Relaxed structures from a DFT study of these cases, among others:
- the reaction In* + F* + HCl(g) → InCl* + HF(g) at a top In atom (originally bonded to 6 F) on InF3(01-12)
- the etch reaction InF3(s) + HCl(g) → InF2Cl(g) + HF(g) of bulk InF3 (R-3c)
- the vacancy left by removing a top In atom (originally bonded to 6 F) and 3 F on InF3(01-12)
- the reaction In* + 3 F* + HCl(g) → In vacancy + InF2Cl(g) + HF(g) at a top In atom (originally bonded to 6 F) on InF3(01-12)
- the reaction In* + 3 F* → In vacancy + InF3(g) at a top In atom (originally bonded to 6 F) on InF3(01-12)
- the reaction InCl* + 2 F* → In vacancy + InF2Cl(g) at a top In atom (originally bonded to 6 F) on InF3(01-12)
- the reaction In* + F* + SiCl4(g) → InCl* + SiFCl3(g) at a top In atom (originally bonded to 6 F) on InF3(01-12)
- the reaction In* + 3 F* + SiCl4(g) → In vacancy + InF2Cl(g) + SiFCl3(g) at a top In atom (originally bonded to 6 F) on InF3(01-12)

They can include metastable forms and reference structures, such as a clean host or a free molecule. Learned potentials proposed many of the starting structures, and made any amorphous part.

A slab (72 F and 24 In atoms), relaxed in r2SCAN+rVV10 with the first 24 atoms held:
96
Lattice="11.4597 0 0 5.7299 10.2496 0 0 0 30" pbc="T T F"
F 4.925 1.24 6.003
F 10.655 1.24 6.003
F 7.801 6.435 6
F 13.531 6.436 6
F 10.554 8.828 6.565
F 16.284 8.828 6.565
F 7.689 9.105 6.56
F 13.419 9.105 6.56
F 5.389 3.709 6.727
F 11.118 3.709 6.727
F 2.524 3.971 6.723
F 8.254 3.971 6.723
In 0.406 0.037 7.272
In 6.136 0.037 7.272
F 1.966 1.437 7.312
F 7.696 1.437 7.312
In 3.796 2.465 7.317
In 9.526 2.465 7.317
In 6.662 5.218 7.319
In 12.392 5.218 7.319
F 4.825 6.239 7.313
F 10.555 6.239 7.314
In 9 7.645 7.278
In 14.73 7.645 7.277
F 4.727 0.991 8.482
F 10.458 0.992 8.482
F 7.559 6.719 8.463
F 13.289 6.719 8.463
F 9.63 8.369 9.126
F 15.357 8.371 9.126
F 6.767 9.58 9.123
F 12.498 9.581 9.123
F 3.715 3.33 9.204
F 9.443 3.328 9.205
F 6.614 4.304 9.188
F 12.346 4.307 9.189
F 5.834 6.756 10.52
F 11.566 6.759 10.524
F 3.007 0.864 10.624
F 8.737 0.864 10.623
F 8.783 5.905 10.618
F 14.514 5.905 10.621
F 5.949 1.754 10.72
F 11.68 1.755 10.718
In 4.086 2.561 11.114
In 9.818 2.559 11.115
In 6.936 5.101 11.1
In 12.666 5.102 11.102
In 9.786 7.645 11.089
In 15.517 7.646 11.088
In 6.936 10.228 11.102
In 12.667 10.228 11.102
F 7.923 8.451 11.485
F 13.655 8.452 11.488
F 5.088 4.302 11.584
F 10.819 4.3 11.584
F 10.868 9.34 11.582
F 16.596 9.343 11.581
F 2.307 3.446 11.683
F 8.038 3.446 11.682
F 7.258 5.898 13.012
F 12.985 5.9 13.014
F 4.434 6.878 12.998
F 10.161 6.878 12.999
F 1.373 0.621 13.082
F 7.105 0.624 13.081
F 4.245 1.84 13.079
F 9.972 1.836 13.079
F 6.317 3.488 13.741
F 12.048 3.484 13.739
F 9.148 9.215 13.721
F 14.876 9.215 13.721
In 4.876 2.563 14.927
In 10.605 2.562 14.927
F 3.321 3.97 14.899
F 9.051 3.97 14.897
In 7.213 4.99 14.883
In 12.942 4.987 14.882
In 4.348 7.741 14.885
In 10.079 7.741 14.885
F 6.177 8.771 14.901
F 11.908 8.77 14.896
In 7.741 10.169 14.932
In 13.469 10.169 14.931
F 5.617 6.232 15.478
F 11.349 6.231 15.477
F 8.482 6.503 15.475
F 14.21 6.502 15.472
F 6.191 1.107 15.646
F 11.917 1.101 15.643
F 3.324 1.377 15.641
F 9.054 1.377 15.64
F 6.074 3.776 16.204
F 11.805 3.771 16.205
F 8.952 8.966 16.202
F 14.682 8.968 16.2

A slab (1 Cl, 71 F and 24 In atoms), relaxed in r2SCAN+rVV10 with the first 24 atoms held:
96
Lattice="11.4597 0 0 5.7299 10.2496 0 0 0 30" pbc="T T F"
F 4.925 1.24 6.003
F 10.655 1.24 6.003
F 7.801 6.435 6
F 13.531 6.436 6
F 10.554 8.828 6.565
F 16.284 8.828 6.565
F 7.689 9.105 6.56
F 13.419 9.105 6.56
F 5.389 3.709 6.727
F 11.118 3.709 6.727
F 2.524 3.971 6.723
F 8.254 3.971 6.723
In 0.406 0.037 7.272
In 6.136 0.037 7.272
F 1.966 1.437 7.312
F 7.696 1.437 7.312
In 3.796 2.465 7.317
In 9.526 2.465 7.317
In 6.662 5.218 7.319
In 12.392 5.218 7.319
F 4.825 6.239 7.313
F 10.555 6.239 7.314
In 9 7.645 7.278
In 14.73 7.645 7.277
F 4.725 0.991 8.482
F 10.464 0.999 8.484
F 7.558 6.719 8.463
F 13.283 6.723 8.46
F 9.621 8.368 9.13
F 15.355 8.373 9.125
F 6.768 9.588 9.131
F 12.488 9.578 9.124
F 3.715 3.339 9.197
F 9.448 3.333 9.202
F 6.611 4.306 9.186
F 12.348 4.306 9.188
F 5.836 6.771 10.515
F 11.569 6.759 10.524
F 2.999 0.872 10.613
F 8.739 0.864 10.62
F 8.783 5.918 10.625
F 14.512 5.907 10.616
F 5.955 1.762 10.696
F 11.679 1.756 10.733
In 4.09 2.563 11.1
In 9.815 2.563 11.115
In 6.933 5.11 11.091
In 12.668 5.099 11.101
In 9.796 7.65 11.095
In 15.513 7.648 11.09
In 6.938 10.232 11.116
In 12.663 10.236 11.1
F 7.951 8.478 11.531
F 13.651 8.459 11.481
F 5.089 4.303 11.578
F 10.817 4.306 11.585
F 16.596 9.345 11.574
F 10.862 9.354 11.596
F 2.313 3.446 11.683
F 8.039 3.457 11.67
F 4.275 1.805 13.043
F 7.226 5.91 12.999
F 12.988 5.895 13.012
F 4.415 6.877 13
F 10.182 6.908 13.012
F 1.378 0.615 13.105
F 7.115 0.648 13.07
F 9.961 1.85 13.083
F 6.34 3.471 13.717
F 12.043 3.473 13.738
F 14.884 9.22 13.715
F 9.136 9.212 13.867
F 3.391 4.038 14.781
F 11.986 8.702 14.821
In 4.876 2.559 14.885
In 10.582 2.584 14.932
F 9.049 3.999 14.898
In 7.193 4.993 14.864
In 12.975 4.963 14.871
In 4.328 7.736 14.889
In 10.134 7.711 14.925
F 6.159 8.755 14.896
In 13.468 10.174 14.917
In 7.682 10.193 14.987
F 8.456 6.521 15.412
F 5.597 6.222 15.483
F 11.359 6.164 15.485
F 14.202 6.5 15.501
F 6.118 1.045 15.609
F 8.999 1.418 15.632
F 3.218 1.51 15.568
F 11.817 1.078 15.669
F 6.078 3.748 16.179
F 11.856 3.735 16.2
F 14.679 8.985 16.199
Cl 9.043 9.017 16.796

A slab (1 Cl, 71 F and 24 In atoms), relaxed in r2SCAN+rVV10 with the first 24 atoms held:
96
Lattice="11.4597 0 0 5.7299 10.2496 0 0 0 30" pbc="T T F"
F 4.925 1.24 6.003
F 10.655 1.24 6.003
F 7.801 6.435 6
F 13.531 6.436 6
F 10.554 8.828 6.565
F 16.284 8.828 6.565
F 7.689 9.105 6.56
F 13.419 9.105 6.56
F 5.389 3.709 6.727
F 11.118 3.709 6.727
F 2.524 3.971 6.723
F 8.254 3.971 6.723
In 0.406 0.037 7.272
In 6.136 0.037 7.272
F 1.966 1.437 7.312
F 7.696 1.437 7.312
In 3.796 2.465 7.317
In 9.526 2.465 7.317
In 6.662 5.218 7.319
In 12.392 5.218 7.319
F 4.825 6.239 7.313
F 10.555 6.239 7.314
In 9 7.645 7.278
In 14.73 7.645 7.277
F 4.721 0.987 8.481
F 10.458 0.994 8.482
F 7.558 6.721 8.462
F 13.289 6.718 8.462
F 9.634 8.372 9.122
F 15.357 8.379 9.121
F 6.773 9.606 9.136
F 12.507 9.579 9.117
F 3.712 3.331 9.201
F 9.451 3.323 9.212
F 6.623 4.3 9.184
F 12.344 4.298 9.185
F 11.562 6.744 10.509
F 5.833 6.754 10.505
F 3.009 0.859 10.647
F 8.748 0.859 10.636
F 8.791 5.896 10.613
F 14.514 5.901 10.61
F 5.952 1.752 10.695
F 11.68 1.751 10.737
In 4.093 2.562 11.107
In 9.819 2.56 11.129
In 6.938 5.103 11.095
In 12.67 5.095 11.093
In 9.788 7.641 11.08
In 15.517 7.643 11.077
In 6.938 10.23 11.132
In 12.669 10.228 11.095
F 7.926 8.449 11.482
F 13.653 8.448 11.475
F 5.09 4.306 11.573
F 10.837 4.284 11.62
F 10.872 9.335 11.568
F 16.6 9.334 11.584
F 2.312 3.443 11.684
F 8.04 3.449 11.684
F 7.243 5.917 12.999
F 12.975 5.876 13.011
F 4.4 6.852 12.979
F 10.167 6.852 12.98
F 1.367 0.629 13.131
F 7.098 0.64 13.065
F 4.266 1.846 13.064
F 9.985 1.855 13.105
F 6.322 3.509 13.731
F 9.178 9.198 13.702
F 14.887 9.234 13.697
F 12.091 3.413 13.799
F 6.254 8.654 14.67
F 9.081 4.06 14.85
In 4.366 7.752 14.849
F 11.952 8.734 14.825
In 4.895 2.561 14.916
F 3.354 3.988 14.91
In 7.204 5.019 14.875
In 12.967 4.983 14.884
In 10.114 7.722 14.861
In 7.779 10.102 14.94
In 13.464 10.171 14.909
In 10.562 2.603 14.963
F 14.212 6.533 15.445
F 5.591 6.223 15.501
F 11.37 6.23 15.474
F 8.463 6.546 15.453
F 6.137 1.049 15.63
F 3.329 1.38 15.588
F 8.886 1.506 15.592
F 6.114 3.76 16.195
F 11.791 3.837 16.222
F 9.053 8.957 16.201
F 14.733 9.01 16.169
Cl 11.755 0.866 16.338

A slab (1 Cl, 71 F and 24 In atoms), relaxed in r2SCAN+rVV10 with the first 24 atoms held:
96
Lattice="11.4597 0 0 5.7299 10.2496 0 0 0 30" pbc="T T F"
F 4.925 1.24 6.003
F 10.655 1.24 6.003
F 7.801 6.435 6
F 13.531 6.436 6
F 10.554 8.828 6.565
F 16.284 8.828 6.565
F 7.689 9.105 6.56
F 13.419 9.105 6.56
F 5.389 3.709 6.727
F 11.118 3.709 6.727
F 2.524 3.971 6.723
F 8.254 3.971 6.723
In 0.406 0.037 7.272
In 6.136 0.037 7.272
F 1.966 1.437 7.312
F 7.696 1.437 7.312
In 3.796 2.465 7.317
In 9.526 2.465 7.317
In 6.662 5.218 7.319
In 12.392 5.218 7.319
F 4.825 6.239 7.313
F 10.555 6.239 7.314
In 9 7.645 7.278
In 14.73 7.645 7.277
F 4.723 0.985 8.481
F 10.474 1.009 8.489
F 7.544 6.732 8.46
F 13.287 6.722 8.459
F 9.641 8.372 9.117
F 15.339 8.378 9.127
F 6.781 9.603 9.128
F 12.492 9.569 9.123
F 3.711 3.316 9.213
F 9.448 3.338 9.197
F 6.61 4.303 9.182
F 12.354 4.314 9.194
F 5.818 6.762 10.529
F 11.59 6.773 10.524
F 8.723 0.876 10.572
F 8.797 5.904 10.577
F 14.501 5.912 10.624
F 3.011 0.863 10.689
F 5.939 1.76 10.711
F 11.694 1.752 10.764
In 4.09 2.574 11.135
In 9.816 2.552 11.101
In 6.947 5.114 11.081
In 12.66 5.102 11.118
In 9.796 7.641 11.075
In 15.5 7.653 11.09
In 6.939 10.214 11.126
In 12.661 10.237 11.092
F 7.922 8.426 11.448
F 16.578 9.355 11.548
F 5.097 4.316 11.586
F 10.807 4.305 11.563
F 13.665 8.491 11.556
F 10.868 9.342 11.59
F 2.311 3.453 11.699
F 8.04 3.454 11.656
F 7.179 0.691 13.038
F 7.295 5.929 12.973
F 12.998 5.902 13.033
F 4.339 6.943 13.027
F 10.172 6.851 12.971
F 4.25 1.847 13.106
F 9.953 1.84 13.066
F 1.302 0.455 13.163
F 6.36 3.488 13.714
F 12.025 3.497 13.71
F 9.075 9.168 13.714
F 15.034 9.308 13.818
F 11.956 8.771 14.636
F 3.306 3.954 14.845
In 7.252 5.01 14.842
In 10.141 7.75 14.841
In 4.918 2.623 14.93
In 10.597 2.566 14.908
F 9.079 4.001 14.852
In 12.923 4.958 14.887
In 13.47 10.205 14.891
In 15.685 7.685 14.972
In 7.855 10.221 15.029
F 5.47 6.025 15.227
F 8.485 6.559 15.428
F 11.379 6.26 15.488
F 6.177 1.099 15.608
F 12.056 1.271 15.592
F 14.18 6.411 15.61
F 3.395 1.447 15.714
F 9.082 1.371 15.659
Cl 6.206 8.673 16.09
F 6.183 3.762 16.201
F 11.746 3.808 16.201
F 14.416 8.899 16.215
F 9.252 9.053 16.207

A slab (69 F and 23 In atoms), relaxed in r2SCAN+rVV10 with the first 24 atoms held:
92
Lattice="11.4597 0 0 5.7299 10.2496 0 0 0 30" pbc="T T F"
F 4.925 1.24 6.003
F 10.655 1.24 6.003
F 7.801 6.435 6
F 13.531 6.436 6
F 10.554 8.828 6.565
F 16.284 8.828 6.565
F 7.689 9.105 6.56
F 13.419 9.105 6.56
F 5.389 3.709 6.727
F 11.118 3.709 6.727
F 2.524 3.971 6.723
F 8.254 3.971 6.723
In 0.406 0.037 7.272
In 6.136 0.037 7.272
F 1.966 1.437 7.312
F 7.696 1.437 7.312
In 3.796 2.465 7.317
In 9.526 2.465 7.317
In 6.662 5.218 7.319
In 12.392 5.218 7.319
F 4.825 6.239 7.313
F 10.555 6.239 7.314
In 9 7.645 7.278
In 14.73 7.645 7.277
F 4.689 0.962 8.475
F 10.521 1.094 8.525
F 7.563 6.711 8.47
F 13.357 6.67 8.492
F 9.455 3.491 9.08
F 15.449 8.292 9.104
F 9.587 8.367 9.149
F 12.416 9.478 9.095
F 3.715 3.297 9.223
F 6.588 4.314 9.172
F 12.336 4.367 9.231
F 6.76 9.688 9.192
F 8.613 0.834 10.225
F 5.916 6.734 10.603
F 5.957 1.729 10.653
F 11.774 1.795 10.715
F 8.837 5.986 10.67
F 11.549 6.79 10.658
In 9.8 2.405 10.806
F 2.961 0.861 10.898
F 14.394 5.904 10.929
In 4.126 2.557 11.138
In 7.038 5.055 11.08
In 15.568 7.582 11.07
In 9.777 7.747 11.148
In 12.674 10.21 11.052
In 12.534 5.029 11.232
In 6.854 10.247 11.279
F 8.023 3.299 11.374
F 13.781 8.518 11.387
F 16.441 9.42 11.439
F 10.701 4.108 11.46
F 10.823 9.478 11.528
F 5.186 4.274 11.582
F 7.908 8.532 11.649
F 2.352 3.456 11.694
F 9.743 1.599 12.704
F 7.552 5.616 13.033
F 7.3 0.264 13.093
F 4.581 1.789 13.055
F 11.743 5.586 13.08
F 4.597 7.19 13.073
F 9.935 7.602 13.234
F 0.704 0.495 13.332
F 12.786 7.869 13.649
F 12.263 3.155 13.7
F 7.247 2.975 13.782
F 14.144 5.257 13.912
F 5.089 4.349 14.194
In 10.836 1.795 14.419
In 11.217 6.788 14.642
In 5.536 2.4 14.793
In 13.43 9.421 14.841
In 7.842 4.691 14.865
In 4.343 6.178 14.859
F 9.579 3.404 14.974
F 9.414 0.38 15.138
In 13.438 3.828 15.288
F 9.353 6.046 15.354
F 3.557 2.448 15.508
F 6.35 6.204 15.453
F 14.822 7.935 15.478
F 6.415 0.69 15.56
F 12.066 5.305 15.839
F 11.887 8.313 15.906
F 12.129 2.294 16.026
F 6.698 3.54 16.199
F 3.376 5.04 16.354

A slab (69 F and 23 In atoms), relaxed in r2SCAN+rVV10 with the first 24 atoms held:
92
Lattice="11.4597 0 0 5.7299 10.2496 0 0 0 30" pbc="T T F"
F 4.925 1.24 6.003
F 10.655 1.24 6.003
F 7.801 6.435 6
F 13.531 6.436 6
F 10.554 8.828 6.565
F 16.284 8.828 6.565
F 7.689 9.105 6.56
F 13.419 9.105 6.56
F 5.389 3.709 6.727
F 11.118 3.709 6.727
F 2.524 3.971 6.723
F 8.254 3.971 6.723
In 0.406 0.037 7.272
In 6.136 0.037 7.272
F 1.966 1.437 7.312
F 7.696 1.437 7.312
In 3.796 2.465 7.317
In 9.526 2.465 7.317
In 6.662 5.218 7.319
In 12.392 5.218 7.319
F 4.825 6.239 7.313
F 10.555 6.239 7.314
In 9 7.645 7.278
In 14.73 7.645 7.277
F 10.385 0.944 8.452
F 4.732 0.998 8.488
F 7.58 6.704 8.474
F 13.324 6.671 8.498
F 9.569 3.494 9.102
F 9.63 8.346 9.128
F 15.375 8.295 9.144
F 12.494 9.522 9.082
F 6.786 9.6 9.135
F 3.682 3.298 9.244
F 6.643 4.344 9.192
F 12.336 4.357 9.226
F 8.631 0.945 10.34
F 11.738 1.792 10.4
F 5.868 6.838 10.534
F 2.956 0.944 10.702
F 6.024 1.831 10.694
F 8.817 6.072 10.731
In 9.862 2.511 10.892
F 14.521 5.917 10.875
F 11.523 6.709 10.864
In 6.948 0.01 11.044
In 1.146 0.063 11.122
In 6.98 5.19 11.091
In 4.146 2.555 11.17
In 12.699 5.044 11.156
In 15.545 7.701 11.168
In 9.775 7.823 11.151
F 10.743 9.616 11.262
F 13.627 8.455 11.375
F 8.201 3.573 11.481
F 5.204 4.273 11.546
F 16.458 9.525 11.459
F 11.101 3.922 11.75
F 7.924 8.624 11.674
F 2.38 3.455 11.865
F 9.709 1.623 12.743
F 0.867 0.927 12.989
F 4.735 7.12 13.035
F 6.871 0.281 13.091
F 4.473 1.839 13.125
F 7.165 5.652 13.124
F 10.285 7.858 13.17
F 9.81 5.331 13.298
F 12.706 5.593 13.306
F 7.162 2.962 13.704
F 14.622 8.953 13.729
F 4.131 4.337 13.835
In 10.868 1.553 14.435
In 8.258 4.579 14.539
In 11.007 6.494 14.539
In 5.359 2.842 14.739
F 12.547 2.8 14.807
In 13.825 4.452 14.904
F 9.934 3.382 14.987
In 4.478 7.924 15.009
In 13.246 9.917 14.976
F 16.923 9.877 15.074
F 11.996 8.215 15.153
F 8.96 1.108 15.299
F 14.622 6.28 15.398
F 6.056 1.046 15.596
F 9.28 6.069 15.651
F 6.061 7.057 15.73
F 6.638 4.153 15.81
F 12.133 5.311 15.807
F 3.65 3.112 15.95
F 14.477 8.842 16.283

A slab (69 F and 23 In atoms), relaxed in r2SCAN+rVV10 with the first 24 atoms held:
92
Lattice="11.4597 0 0 5.7299 10.2496 0 0 0 30" pbc="T T F"
F 4.925 1.24 6.003
F 10.655 1.24 6.003
F 7.801 6.435 6
F 13.531 6.436 6
F 10.554 8.828 6.565
F 16.284 8.828 6.565
F 7.689 9.105 6.56
F 13.419 9.105 6.56
F 5.389 3.709 6.727
F 11.118 3.709 6.727
F 2.524 3.971 6.723
F 8.254 3.971 6.723
In 0.406 0.037 7.272
In 6.136 0.037 7.272
F 1.966 1.437 7.312
F 7.696 1.437 7.312
In 3.796 2.465 7.317
In 9.526 2.465 7.317
In 6.662 5.218 7.319
In 12.392 5.218 7.319
F 4.825 6.239 7.313
F 10.555 6.239 7.314
In 9 7.645 7.278
In 14.73 7.645 7.277
F 7.518 6.78 8.442
F 4.709 0.972 8.473
F 10.454 0.999 8.486
F 13.351 6.659 8.492
F 9.509 3.434 9.135
F 15.376 8.338 9.12
F 9.636 8.387 9.118
F 12.459 9.532 9.114
F 6.802 9.626 9.14
F 3.65 3.275 9.236
F 12.312 4.326 9.211
F 6.659 4.382 9.208
F 8.658 0.909 10.465
F 8.818 5.93 10.551
F 5.88 6.822 10.589
F 11.593 6.759 10.595
F 5.902 1.758 10.692
F 11.691 1.788 10.663
F 3.008 0.881 10.778
F 14.436 5.911 10.852
In 9.796 2.557 10.986
In 1.181 0.011 11.134
In 9.782 7.666 11.066
In 15.525 7.653 11.093
In 12.637 10.247 11.073
In 4.074 2.603 11.192
In 12.602 5.048 11.154
In 6.972 5.143 11.173
F 5.076 4.371 11.417
F 8.015 3.418 11.527
F 13.705 8.526 11.469
F 16.519 9.427 11.462
F 8.024 8.596 11.63
F 10.847 9.358 11.6
F 2.197 3.348 11.728
F 10.79 4.235 11.666
F 9.89 1.853 12.918
F 7.532 6.235 12.877
F 10.253 7.014 12.995
F 7.109 0.54 13.068
F 4.5 1.847 13.118
F 4.465 7.051 13.053
F 0.948 0.513 13.17
F 12.626 5.406 13.274
F 6.549 4 13.532
F 3.745 4.235 13.694
F 15.143 9.495 13.827
F 12.859 8.018 13.997
In 10.854 1.006 14.48
In 5.176 3.009 14.729
F 9.239 4.262 14.766
In 7.648 5.416 14.798
In 11.151 7.128 14.818
F 12.139 2.705 14.887
In 13.516 4.38 14.88
In 13.21 9.981 14.938
In 15.809 7.799 14.978
F 6.162 6.832 15.307
F 9.039 1.132 15.496
F 6.2 1.353 15.452
F 14.714 6.081 15.493
F 9.2 6.844 15.464
F 5.577 9.512 15.512
F 12.041 5.555 15.818
F 11.447 8.955 15.767
F 3.392 3.102 15.897
F 6.3 4.244 16.005
F 14.348 8.708 16.179

A slab (69 F and 23 In atoms), relaxed in r2SCAN+rVV10 with the first 24 atoms held:
92
Lattice="11.4597 0 0 5.7299 10.2496 0 0 0 30" pbc="T T F"
F 4.925 1.24 6.003
F 10.655 1.24 6.003
F 7.801 6.435 6
F 13.531 6.436 6
F 10.554 8.828 6.565
F 16.284 8.828 6.565
F 7.689 9.105 6.56
F 13.419 9.105 6.56
F 5.389 3.709 6.727
F 11.118 3.709 6.727
F 2.524 3.971 6.723
F 8.254 3.971 6.723
In 0.406 0.037 7.272
In 6.136 0.037 7.272
F 1.966 1.437 7.312
F 7.696 1.437 7.312
In 3.796 2.465 7.317
In 9.526 2.465 7.317
In 6.662 5.218 7.319
In 12.392 5.218 7.319
F 4.825 6.239 7.313
F 10.555 6.239 7.314
In 9 7.645 7.278
In 14.73 7.645 7.277
F 4.706 0.969 8.469
F 10.44 0.998 8.478
F 7.564 6.711 8.471
F 13.326 6.677 8.487
F 9.54 3.51 9.095
F 15.379 8.308 9.136
F 12.429 9.492 9.1
F 6.808 9.633 9.141
F 3.695 3.291 9.24
F 6.646 4.303 9.172
F 12.324 4.345 9.22
F 9.618 8.349 9.15
F 8.593 0.986 10.275
F 11.767 1.826 10.497
F 8.852 5.983 10.644
F 5.894 6.808 10.565
F 3.039 0.869 10.724
F 5.932 1.763 10.665
F 11.573 6.744 10.692
F 14.519 5.896 10.801
In 9.861 2.526 10.875
In 12.677 10.248 11.034
In 1.198 0.062 11.145
In 7.004 5.143 11.054
In 9.801 7.726 11.148
In 15.548 7.666 11.143
In 4.111 2.577 11.187
In 12.667 5.058 11.155
F 13.678 8.491 11.433
F 16.545 9.454 11.425
F 8.165 3.507 11.522
F 5.211 4.278 11.552
F 10.862 9.41 11.602
F 10.918 4.106 11.735
F 7.999 8.612 11.693
F 2.287 3.383 11.761
F 9.782 1.507 12.651
F 7.057 0.614 12.991
F 0.927 0.895 13.041
F 7.436 5.761 13.024
F 4.345 1.803 13.14
F 10.091 7.017 13.124
F 4.595 7.1 13.053
F 12.825 5.548 13.198
F 6.82 3.164 13.614
F 14.894 9.309 13.69
F 3.991 4.326 13.797
F 12.332 8.353 14.258
In 10.862 1.602 14.38
F 9.807 3.583 14.392
In 8.01 4.561 14.584
In 5.123 2.836 14.783
In 13.314 10.105 14.843
F 12.394 2.938 14.857
In 13.693 4.623 14.873
In 10.851 7.112 15.04
In 15.928 8.025 14.984
F 16.918 10.003 15.234
F 8.962 1.362 15.321
F 6.042 1.109 15.521
F 9.127 5.989 15.511
F 14.658 6.354 15.453
F 6.084 7.067 15.529
F 12.027 5.567 15.742
F 6.485 4.067 15.902
F 3.452 3.236 15.975
F 14.394 8.934 16.181
F 10.589 8.506 16.367

A slab (69 F and 23 In atoms), relaxed in r2SCAN+rVV10 with the first 24 atoms held:
92
Lattice="11.4597 0 0 5.7299 10.2496 0 0 0 30" pbc="T T F"
F 4.925 1.24 6.003
F 10.655 1.24 6.003
F 7.801 6.435 6
F 13.531 6.436 6
F 10.554 8.828 6.565
F 16.284 8.828 6.565
F 7.689 9.105 6.56
F 13.419 9.105 6.56
F 5.389 3.709 6.727
F 11.118 3.709 6.727
F 2.524 3.971 6.723
F 8.254 3.971 6.723
In 0.406 0.037 7.272
In 6.136 0.037 7.272
F 1.966 1.437 7.312
F 7.696 1.437 7.312
In 3.796 2.465 7.317
In 9.526 2.465 7.317
In 6.662 5.218 7.319
In 12.392 5.218 7.319
F 4.825 6.239 7.313
F 10.555 6.239 7.314
In 9 7.645 7.278
In 14.73 7.645 7.277
F 4.672 0.964 8.465
F 10.473 1.018 8.483
F 7.591 6.676 8.48
F 13.324 6.684 8.482
F 9.467 3.426 9.133
F 15.376 8.363 9.116
F 12.447 9.566 9.111
F 3.781 3.382 9.203
F 6.535 4.325 9.216
F 12.422 4.262 9.164
F 9.624 8.325 9.157
F 6.758 9.604 9.155
F 8.709 0.897 10.406
F 5.973 1.797 10.547
F 5.734 6.649 10.452
F 11.598 6.754 10.536
F 2.993 0.867 10.603
F 11.746 1.799 10.625
F 14.575 5.835 10.678
F 8.797 5.991 10.723
In 9.843 2.549 10.985
In 6.968 0.036 11.069
In 4.116 2.518 11.051
In 6.968 5.126 11.095
In 12.683 5.064 11.072
In 15.494 7.646 11.092
In 1.196 0.011 11.162
In 9.868 7.696 11.165
F 13.611 8.449 11.314
F 10.79 4.323 11.414
F 8.021 3.41 11.473
F 8.067 8.608 11.644
F 16.591 9.331 11.566
F 10.886 9.447 11.588
F 2.384 3.418 11.704
F 5.29 4.081 12.044
F 9.947 1.533 12.766
F 6.997 6.261 12.825
F 7.118 0.928 12.954
F 4.55 1.757 12.956
F 13.048 5.691 13.004
F 4.418 7.009 13.044
F 1.202 0.774 13.108
F 10.334 7.013 13.091
F 11.685 3.413 13.596
F 14.431 9.141 13.599
F 7.358 3.933 13.892
In 5.485 3.122 14.182
In 11.186 1.507 14.446
F 3.447 3.527 14.534
In 13.101 4.499 14.729
F 8.324 7.767 14.728
F 11.758 8.958 14.669
In 7.282 5.937 14.842
In 7.567 0.119 14.853
In 15.507 7.917 14.902
F 16.73 9.729 14.906
In 10.362 7.351 15.17
F 9.195 1.424 15.259
F 14.439 6.145 15.299
F 6.224 1.616 15.408
F 5.705 4.681 15.534
F 9.132 5.507 15.531
F 11.757 5.794 15.524
F 5.812 7.202 15.635
F 12.429 2.629 15.748
F 14.24 9.015 16.161
F 10.33 8.044 16.98

A slab (69 F and 23 In atoms), relaxed in r2SCAN+rVV10 with the first 24 atoms held:
92
Lattice="11.4597 0 0 5.7299 10.2496 0 0 0 30" pbc="T T F"
F 4.925 1.24 6.003
F 10.655 1.24 6.003
F 7.801 6.435 6
F 13.531 6.436 6
F 10.554 8.828 6.565
F 16.284 8.828 6.565
F 7.689 9.105 6.56
F 13.419 9.105 6.56
F 5.389 3.709 6.727
F 11.118 3.709 6.727
F 2.524 3.971 6.723
F 8.254 3.971 6.723
In 0.406 0.037 7.272
In 6.136 0.037 7.272
F 1.966 1.437 7.312
F 7.696 1.437 7.312
In 3.796 2.465 7.317
In 9.526 2.465 7.317
In 6.662 5.218 7.319
In 12.392 5.218 7.319
F 4.825 6.239 7.313
F 10.555 6.239 7.314
In 9 7.645 7.278
In 14.73 7.645 7.277
F 4.715 0.986 8.476
F 10.437 0.979 8.477
F 7.56 6.731 8.462
F 13.349 6.659 8.495
F 15.411 8.311 9.118
F 9.638 8.412 9.096
F 12.445 9.522 9.093
F 6.774 9.616 9.147
F 3.663 3.282 9.247
F 9.533 3.391 9.166
F 6.652 4.303 9.17
F 12.319 4.34 9.229
F 8.664 0.896 10.488
F 5.838 6.744 10.468
F 11.735 1.801 10.625
F 8.843 5.914 10.562
F 11.565 6.734 10.648
F 2.984 0.881 10.734
F 5.928 1.745 10.7
F 14.455 5.864 10.875
In 9.834 2.518 11.033
In 9.76 7.69 11.035
In 6.986 5.124 11.076
In 15.533 7.622 11.104
In 12.642 10.22 11.056
In 4.086 2.564 11.185
In 12.61 5.043 11.18
In 6.89 10.246 11.15
F 13.648 8.436 11.253
F 8.073 3.437 11.538
F 5.168 4.272 11.531
F 7.94 8.508 11.547
F 10.818 9.375 11.548
F 16.498 9.393 11.546
F 10.826 4.209 11.732
F 2.29 3.434 11.839
F 10.031 1.613 12.872
F 7.387 6.025 12.919
F 4.653 6.854 12.951
F 10.048 7.073 12.993
F 7.05 0.377 13.082
F 1.153 0.529 13.14
F 4.449 1.76 13.106
F 12.564 5.579 13.359
F 6.758 3.558 13.689
F 14.229 8.401 13.688
F 3.986 4.233 13.873
F 12.201 2.961 14.153
F 9.51 4.548 14.366
In 11.105 1.074 14.554
In 10.798 6.241 14.676
F 5.355 9.212 14.719
In 5.219 2.713 14.792
In 7.541 5.194 14.811
In 13.614 4.219 14.856
In 4.242 7.504 14.898
In 13.191 9.722 14.921
F 11.757 8.095 15.04
F 9.021 0.83 15.143
F 5.988 6.486 15.399
F 6.058 0.93 15.523
F 14.548 5.931 15.605
F 8.934 6.586 15.628
F 3.404 2.816 15.85
F 11.998 5.124 15.898
F 6.416 3.924 16.089
F 14.403 8.585 16.212
F 11.763 1.439 16.346
